Relaxed structures from a DFT study of interstitial Cr at the perfect screw dislocation in Si (Fd-3m)

They can include metastable forms and reference structures, such as a clean host or a free molecule. Learned potentials proposed many of the starting structures, and made any amorphous part.

The defect in the dipole's cell (CrSi576, net moment 4 μB), relaxed in r2SCAN:
577
Lattice="20.3435 -18.8596 1.9249 19.8426 18.8596 -1.9245 0 0 15.3992" pbc="T T T"
Si 28.891 9.809 -0.957
Si 13.283 8.972 -0.693
Si 26.659 9.062 -0.738
Si 13.279 6.615 -0.627
Si 15.504 9.775 -0.553
Si 24.413 13.01 -0.576
Si 17.762 5.877 -0.461
Si 24.439 5.919 -0.531
Si 19.973 9.04 -0.493
Si 22.195 9.845 -0.535
Si 15.504 12.133 -0.521
Si 22.19 12.203 -0.484
Si 19.98 6.684 -0.45
Si 17.723 12.935 -0.444
Si 17.789 3.523 -0.32
Si 17.704 15.29 -0.312
Si 19.915 16.106 -0.291
Si 13.569 -0.454 0.048
Si 26.7 -0.365 0.044
Si 15.733 0.364 -0.03
Si 39.061 0.387 0.007
Si 19.852 18.457 -0.046
Si 5.599 0.443 0.08
Si 24.651 -3.502 0.397
Si 13.504 -2.813 0.359
Si 5.489 2.788 0.357
Si 34.533 3.483 0.398
Si 26.872 -2.693 0.542
Si 28.8 0.523 0.509
Si 32.321 2.661 0.541
Si 11.319 -3.704 0.643
Si 7.72 3.512 0.607
Si 11.307 -6.024 0.718
Si 7.713 5.888 0.702
Si 29.148 -6.653 0.834
Si 30.013 6.664 0.848
Si 30.022 9.024 0.92
Si 9.055 -6.69 1.043
Si 9.927 6.658 1.047
Si 9.927 9.023 0.966
Si 31.359 -5.868 1.17
Si 31.348 -3.483 1.24
Si 27.758 6.014 1.178
Si 12.16 9.774 1.183
Si 25.545 9.849 1.233
Si 12.204 2.678 1.349
Si 27.716 3.699 1.297
Si 14.41 5.845 1.343
Si 25.546 12.213 1.297
Si 6.765 -2.664 1.378
Si 16.632 6.646 1.438
Si 23.322 6.706 1.403
Si 16.627 9.002 1.388
Si 23.318 9.064 1.372
Si 18.847 9.807 1.432
Si 14.382 12.915 1.393
Si 4.546 -3.486 1.499
Si 33.589 -2.791 1.532
Si 25.543 2.786 1.546
Si 14.425 3.487 1.491
Si 21.102 5.904 1.481
Si 18.841 12.162 1.474
Si 21.058 12.968 1.465
Si 10.287 -0.55 1.602
Si 18.912 2.735 1.638
Si 21.122 3.548 1.615
Si 21.032 15.322 1.605
Si 23.33 -0.382 1.925
Si 33.534 -0.449 1.858
Si 2.199 0.417 1.906
Si 12.405 0.354 1.882
Si 18.985 0.385 1.9
Si 25.496 0.428 1.86
Si 35.741 0.363 1.932
Si 16.779 -0.432 1.952
Si 6.679 -0.339 2.026
Si 19.16 -16.121 2.18
Si 21.371 -15.305 2.201
Si 21.279 -3.54 2.209
Si 16.831 -2.785 2.184
Si 21.35 -12.95 2.332
Si 19.089 -6.699 2.338
Si 21.308 -5.893 2.348
Si 14.619 -3.59 2.289
Si 23.489 -2.724 2.255
Si 35.666 2.708 2.269
Si 4.364 3.576 2.284
Si 16.887 -12.216 2.374
Si 23.568 -12.146 2.407
Si 16.878 -9.859 2.424
Si 23.568 -9.788 2.44
Si 19.099 -9.055 2.381
Si 14.631 -5.946 2.419
Si 14.665 -13.019 2.468
Si 25.792 -6.623 2.514
Si 10.155 -2.774 2.511
Si 12.413 -9.094 2.623
Si 25.788 -8.979 2.577
Si 12.417 -6.745 2.629
Si 28.042 -3.484 2.584
Si 31.152 3.493 2.57
Si 28.029 -5.854 2.701
Si 8.815 2.869 2.654
Si 31.151 5.854 2.703
Si 8.713 0.563 2.93
Si 28.893 9.829 2.9
Si 7.936 -5.869 3.034
Si 28.75 0.582 2.957
Si 11.06 5.852 3.04
Si 32.506 -6.731 3.094
Si 28.901 2.892 3.124
Si 26.657 9.088 3.143
Si 7.948 -3.499 3.154
Si 30.254 -2.756 3.206
Si 11.062 3.485 3.181
Si 13.284 6.636 3.225
Si 26.648 6.737 3.156
Si 13.279 8.998 3.156
Si 24.432 5.936 3.33
Si 15.506 9.78 3.297
Si 22.192 9.838 3.312
Si 15.501 12.135 3.327
Si 24.411 12.998 3.263
Si 34.715 -3.59 3.446
Si 17.756 5.87 3.387
Si 19.976 6.678 3.397
Si 19.971 9.034 3.355
Si 22.188 12.196 3.363
Si 17.72 12.939 3.407
Si 3.398 -2.718 3.482
Si 15.563 2.7 3.474
Si 17.779 3.513 3.526
Si 24.437 3.582 3.464
Si 17.698 15.294 3.539
Si 36.929 -2.785 3.553
Si 22.23 2.769 3.566
Si 19.91 16.107 3.564
Si 3.245 -0.378 3.82
Si 36.902 -0.432 3.799
Si 26.722 -0.338 3.769
Si 15.606 0.357 3.829
Si 22.272 0.419 3.83
Si 39.101 0.385 3.844
Si 19.849 18.457 3.835
Si 13.381 -0.459 3.93
Si 20.088 -0.403 3.857
Si 5.41 0.437 3.897
Si 32.507 0.363 3.871
Si 22.497 -16.093 4.1
Si 18.038 -15.341 4.141
Si 17.949 -3.57 4.125
Si 20.159 -2.754 4.103
Si 24.632 -3.489 4.244
Si 13.491 -2.803 4.208
Si 30.392 -0.549 4.158
Si 5.475 2.795 4.209
Si 18.012 -12.986 4.278
Si 24.69 -12.93 4.334
Si 20.231 -12.178 4.267
Si 20.223 -9.821 4.308
Si 22.445 -9.017 4.35
Si 15.755 -6.726 4.332
Si 22.437 -6.658 4.299
Si 17.973 -5.924 4.256
Si 34.527 3.491 4.254
Si 13.541 -12.239 4.438
Si 15.759 -9.083 4.365
Si 24.659 -5.85 4.394
Si 26.85 -2.668 4.365
Si 32.306 2.686 4.393
Si 26.912 -12.148 4.505
Si 13.54 -9.887 4.502
Si 26.912 -9.793 4.517
Si 11.26 -3.526 4.457
Si 7.659 3.685 4.494
Si 11.267 -5.901 4.554
Si 7.671 6.004 4.568
Si 29.148 -6.683 4.688
Si 30.015 6.661 4.691
Si 29.141 -9.041 4.763
Si 9.931 9.024 4.818
Si 30.02 9.022 4.767
Si 9.052 -6.668 4.901
Si 9.923 6.667 4.893
Si 31.401 -6.016 5.01
Si 27.787 5.925 5.035
Si 31.412 -3.696 5.074
Si 27.78 3.568 5.128
Si 12.163 9.768 5.059
Si 25.529 9.878 5.091
Si 6.775 -2.697 5.199
Si 12.214 2.65 5.227
Si 14.408 5.836 5.192
Si 16.627 9 5.237
Si 23.311 9.071 5.226
Si 25.531 12.23 5.156
Si 14.386 12.909 5.248
Si 4.554 -3.504 5.337
Si 14.433 3.473 5.346
Si 21.093 5.909 5.334
Si 16.632 6.642 5.29
Si 23.31 6.715 5.259
Si 18.85 9.805 5.281
Si 18.845 12.163 5.322
Si 21.065 12.971 5.313
Si 33.598 -2.811 5.376
Si 25.564 2.793 5.387
Si 8.693 0.533 5.452
Si 18.901 2.738 5.487
Si 21.11 3.555 5.468
Si 21.043 15.327 5.451
Si 33.667 -0.453 5.701
Si 6.574 -0.372 5.732
Si 18.963 0.386 5.733
Si 25.625 0.445 5.679
Si 16.775 -0.433 5.759
Si 23.418 -0.372 5.768
Si 2.208 0.414 5.808
Si 35.835 0.36 5.773
Si 12.303 0.325 5.877
Si 19.173 -16.124 6.026
Si 21.382 -15.313 6.048
Si 16.824 -2.784 6.027
Si 14.615 -3.593 6.135
Si 21.282 -3.531 6.062
Si 23.495 -2.715 6.112
Si 35.684 2.701 6.106
Si 4.36 3.574 6.141
Si 21.357 -12.957 6.181
Si 16.887 -12.21 6.226
Si 19.101 -9.05 6.233
Si 19.092 -6.694 6.192
Si 21.31 -5.887 6.2
Si 14.666 -13.012 6.326
Si 23.575 -12.154 6.257
Si 16.88 -9.854 6.276
Si 23.567 -9.798 6.289
Si 14.632 -5.948 6.261
Si 12.409 -9.086 6.445
Si 25.793 -9.016 6.42
Si 12.409 -6.73 6.432
Si 25.785 -6.655 6.356
Si 28.003 -3.508 6.399
Si 8.823 2.756 6.361
Si 31.127 3.487 6.427
Si 28.01 -5.873 6.542
Si 10.166 -2.883 6.505
Si 30.371 -0.585 6.646
Si 31.139 5.855 6.552
Si 28.89 9.818 6.747
Si 10.269 -0.577 6.781
Si 7.919 -5.862 6.894
Si 30.25 -2.892 6.915
Si 11.043 5.848 6.885
Si 32.511 -6.742 6.988
Si 7.918 -3.497 7.033
Si 28.901 2.798 7.035
Si 11.03 3.48 7.005
Si 26.644 6.74 6.967
Si 13.284 8.97 7.01
Si 26.654 9.085 6.973
Si 13.279 6.614 7.074
Si 15.505 9.774 7.147
Si 24.413 13.009 7.129
Si 17.762 5.878 7.241
Si 24.432 5.935 7.173
Si 19.973 9.041 7.209
Si 22.195 9.846 7.168
Si 15.504 12.131 7.18
Si 22.19 12.204 7.218
Si 34.714 -3.597 7.297
Si 3.418 -2.722 7.325
Si 15.579 2.708 7.335
Si 24.441 3.582 7.304
Si 19.98 6.685 7.254
Si 17.723 12.933 7.256
Si 36.924 -2.788 7.41
Si 22.231 2.77 7.408
Si 17.79 3.524 7.384
Si 17.704 15.288 7.387
Si 19.915 16.104 7.409
Si 32.398 0.314 7.574
Si 22.268 0.417 7.647
Si 3.378 -0.378 7.683
Si 20.068 -0.402 7.692
Si 26.629 -0.377 7.688
Si 36.887 -0.438 7.679
Si 15.735 0.366 7.674
Si 39.073 0.385 7.708
Si 19.852 18.456 7.659
Si 13.571 -0.451 7.75
Si 5.601 0.441 7.782
Si 28.739 0.574 7.841
Si 22.492 -16.092 7.963
Si 18.049 -15.338 7.984
Si 17.942 -3.564 7.974
Si 20.152 -2.752 7.952
Si 18.017 -12.985 8.124
Si 20.234 -12.179 8.113
Si 22.436 -6.664 8.148
Si 17.966 -5.92 8.107
Si 24.634 -3.506 8.091
Si 13.505 -2.811 8.06
Si 5.488 2.786 8.059
Si 34.533 3.47 8.085
Si 24.691 -12.93 8.195
Si 20.224 -9.824 8.156
Si 15.754 -9.081 8.216
Si 22.444 -9.02 8.198
Si 15.747 -6.724 8.184
Si 24.657 -5.865 8.239
Si 26.853 -2.7 8.223
Si 32.317 2.644 8.194
Si 13.528 -12.227 8.287
Si 13.526 -9.864 8.349
Si 11.32 -3.701 8.344
Si 7.72 3.511 8.308
Si 26.906 -12.131 8.404
Si 26.908 -9.781 8.395
Si 11.308 -6.02 8.419
Si 7.712 5.886 8.403
Si 29.144 -6.679 8.533
Si 30.017 6.668 8.543
Si 29.144 -9.04 8.614
Si 30.023 9.028 8.621
Si 9.056 -6.684 8.745
Si 9.926 6.655 8.749
Si 9.926 9.019 8.67
Si 31.369 -5.934 8.864
Si 31.364 -3.574 8.929
Si 27.734 3.687 8.931
Si 27.764 6.008 8.871
Si 12.161 9.767 8.893
Si 25.546 9.849 8.948
Si 14.409 5.848 9.046
Si 25.546 12.214 9.006
Si 6.765 -2.665 9.079
Si 12.204 2.68 9.05
Si 16.631 6.648 9.14
Si 23.322 6.71 9.111
Si 16.625 9.004 9.09
Si 23.318 9.066 9.077
Si 18.846 9.807 9.133
Si 14.381 12.914 9.093
Si 4.547 -3.488 9.202
Si 33.585 -2.816 9.221
Si 25.556 2.793 9.231
Si 14.424 3.489 9.193
Si 21.103 5.905 9.187
Si 18.839 12.163 9.176
Si 21.057 12.968 9.166
Si 10.287 -0.549 9.303
Si 18.915 2.736 9.343
Si 21.127 3.549 9.323
Si 21.03 15.322 9.306
Si 33.503 -0.473 9.5
Si 25.501 0.439 9.543
Si 23.335 -0.379 9.62
Si 2.2 0.416 9.608
Si 12.405 0.355 9.584
Si 18.985 0.386 9.614
Si 35.718 0.35 9.605
Si 16.78 -0.43 9.659
Si 6.68 -0.339 9.729
Si 19.16 -16.124 9.882
Si 21.371 -15.307 9.903
Si 21.279 -3.539 9.909
Si 16.832 -2.784 9.887
Si 21.348 -12.952 10.033
Si 19.09 -6.7 10.038
Si 21.308 -5.893 10.049
Si 14.62 -3.589 9.991
Si 23.489 -2.721 9.955
Si 35.653 2.693 9.963
Si 4.363 3.576 9.985
Si 16.885 -12.22 10.072
Si 23.566 -12.15 10.108
Si 16.877 -9.862 10.123
Si 23.564 -9.793 10.14
Si 19.099 -9.057 10.081
Si 14.633 -5.945 10.12
Si 14.662 -13.026 10.161
Si 25.783 -6.637 10.211
Si 10.155 -2.773 10.212
Si 31.178 3.483 10.227
Si 12.415 -9.092 10.323
Si 25.783 -8.99 10.276
Si 12.418 -6.743 10.33
Si 28.008 -3.522 10.259
Si 28.798 0.515 10.296
Si 28.018 -5.882 10.396
Si 8.814 2.869 10.355
Si 31.161 5.846 10.389
Si 8.713 0.563 10.632
Si 28.894 9.824 10.602
Si 7.936 -5.867 10.737
Si 28.935 2.836 10.729
Si 11.059 5.853 10.743
Si 32.507 -6.74 10.811
Si 7.948 -3.498 10.855
Si 30.231 -2.871 10.851
Si 11.061 3.486 10.883
Si 13.283 6.639 10.93
Si 26.666 6.701 10.864
Si 13.277 9.001 10.866
Si 26.667 9.064 10.85
Si 24.44 5.928 11.032
Si 15.504 9.784 10.999
Si 22.191 9.839 11.016
Si 15.498 12.14 11.031
Si 24.409 12.999 10.967
Si 34.713 -3.59 11.146
Si 17.755 5.87 11.088
Si 19.975 6.678 11.099
Si 19.97 9.034 11.057
Si 22.188 12.196 11.065
Si 17.717 12.942 11.108
Si 3.397 -2.718 11.184
Si 15.563 2.699 11.175
Si 17.779 3.514 11.228
Si 24.459 3.574 11.163
Si 17.694 15.298 11.24
Si 36.926 -2.785 11.251
Si 22.248 2.765 11.268
Si 19.906 16.109 11.264
Si 26.812 -0.339 11.385
Si 30.366 -0.649 11.519
Si 3.245 -0.377 11.522
Si 36.873 -0.433 11.492
Si 32.487 0.306 11.535
Si 15.604 0.357 11.532
Si 22.304 0.415 11.541
Si 39.081 0.384 11.54
Si 19.836 18.459 11.531
Si 13.379 -0.46 11.632
Si 20.11 -0.402 11.564
Si 5.409 0.437 11.599
Si 22.497 -16.094 11.802
Si 18.029 -15.348 11.84
Si 17.954 -3.569 11.827
Si 20.165 -2.754 11.806
Si 24.646 -3.479 11.938
Si 13.49 -2.804 11.909
Si 5.475 2.796 11.91
Si 18.007 -12.991 11.977
Si 24.69 -12.93 12.035
Si 20.228 -12.18 11.968
Si 20.222 -9.822 12.008
Si 15.757 -6.727 12.032
Si 22.442 -6.655 11.998
Si 17.975 -5.924 11.957
Si 34.513 3.466 11.957
Si 13.546 -12.244 12.133
Si 15.759 -9.084 12.064
Si 22.445 -9.015 12.05
Si 24.666 -5.844 12.093
Si 26.871 -2.66 12.054
Si 32.282 2.635 12.07
Si 26.912 -12.147 12.206
Si 13.542 -9.891 12.201
Si 26.912 -9.792 12.219
Si 11.259 -3.528 12.158
Si 7.659 3.687 12.194
Si 11.267 -5.904 12.255
Si 7.671 6.007 12.268
Si 29.146 -6.68 12.392
Si 30.029 6.642 12.383
Si 29.141 -9.039 12.465
Si 9.93 9.031 12.521
Si 30.022 9.008 12.465
Si 9.052 -6.671 12.603
Si 9.923 6.672 12.594
Si 31.393 -5.999 12.719
Si 27.826 5.853 12.731
Si 31.406 -3.672 12.781
Cr 29.727 1.367 12.81
Si 12.158 9.786 12.765
Si 25.532 9.868 12.789
Si 6.774 -2.696 12.899
Si 12.213 2.65 12.927
Si 27.825 3.462 12.852
Si 14.408 5.835 12.893
Si 16.626 9.002 12.937
Si 23.313 9.065 12.925
Si 25.533 12.223 12.855
Si 4.553 -3.503 13.039
Si 14.432 3.472 13.046
Si 21.096 5.906 13.033
Si 16.63 6.643 12.99
Si 23.314 6.707 12.958
Si 18.848 9.807 12.981
Si 18.843 12.165 13.021
Si 14.382 12.918 12.952
Si 21.064 12.973 13.013
Si 33.598 -2.809 13.077
Si 25.585 2.768 13.088
Si 8.692 0.533 13.152
Si 18.906 2.736 13.185
Si 21.117 3.551 13.165
Si 21.041 15.329 13.15
Si 33.623 -0.455 13.419
Si 6.574 -0.372 13.432
Si 18.97 0.384 13.432
Si 25.739 0.429 13.365
Si 16.78 -0.435 13.458
Si 23.494 -0.374 13.465
Si 2.2 0.417 13.506
Si 35.802 0.353 13.469
Si 12.3 0.324 13.577
Si 19.166 -16.125 13.726
Si 21.378 -15.313 13.748
Si 16.825 -2.786 13.726
Si 14.615 -3.596 13.834
Si 21.295 -3.529 13.763
Si 23.514 -2.717 13.814
Si 35.673 2.694 13.815
Si 4.36 3.577 13.84
Si 21.357 -12.956 13.88
Si 16.878 -12.222 13.926
Si 19.098 -9.053 13.933
Si 19.094 -6.696 13.891
Si 21.315 -5.886 13.9
Si 14.653 -13.031 14.026
Si 23.576 -12.15 13.957
Si 16.876 -9.862 13.976
Si 23.571 -9.792 13.989
Si 14.631 -5.951 13.96
Si 12.409 -9.095 14.145
Si 25.799 -9.003 14.12
Si 12.409 -6.736 14.132
Si 25.797 -6.637 14.056
Si 28.026 -3.464 14.098
Si 8.823 2.756 14.061
Si 28.022 -5.839 14.241
Si 10.165 -2.884 14.204
Si 31.113 3.449 14.155
Si 31.126 5.83 14.253
Si 10.267 -0.578 14.481
Si 30.386 -0.422 14.53
Si 7.919 -5.865 14.594
Si 30.264 -2.767 14.592
Si 11.043 5.849 14.584
Si 32.5 -6.717 14.7
Si 7.918 -3.499 14.733
Si 11.03 3.48 14.704
Si 26.658 6.708 14.651
Si 28.903 2.723 14.883
Si 34.711 -3.588 15.004
Si 3.416 -2.718 15.024
Si 15.58 2.706 15.031
Si 24.45 3.564 15.002
Si 36.921 -2.783 15.113
Si 22.236 2.763 15.104
Si 22.298 0.41 15.333
Si 3.375 -0.375 15.379
Si 20.087 -0.404 15.383
Si 36.871 -0.433 15.379
Si 32.436 0.342 15.357
Si 20.156 -2.755 15.649
Si 22.492 -16.089 15.661
Si 18.04 -15.342 15.684
Si 17.943 -3.566 15.672
Si 18.014 -12.987 15.824
Si 20.232 -12.18 15.812
Si 22.44 -6.662 15.848
Si 17.965 -5.923 15.805
Si 24.693 -12.926 15.894
Si 20.225 -9.824 15.855
Si 15.749 -9.088 15.915
Si 22.446 -9.018 15.897
Si 15.745 -6.729 15.883
Si 24.663 -5.859 15.941
Si 13.52 -12.245 15.991
Si 13.52 -9.876 16.049
Si 26.908 -12.123 16.103
Si 26.912 -9.77 16.095
Si 29.147 -9.021 16.314
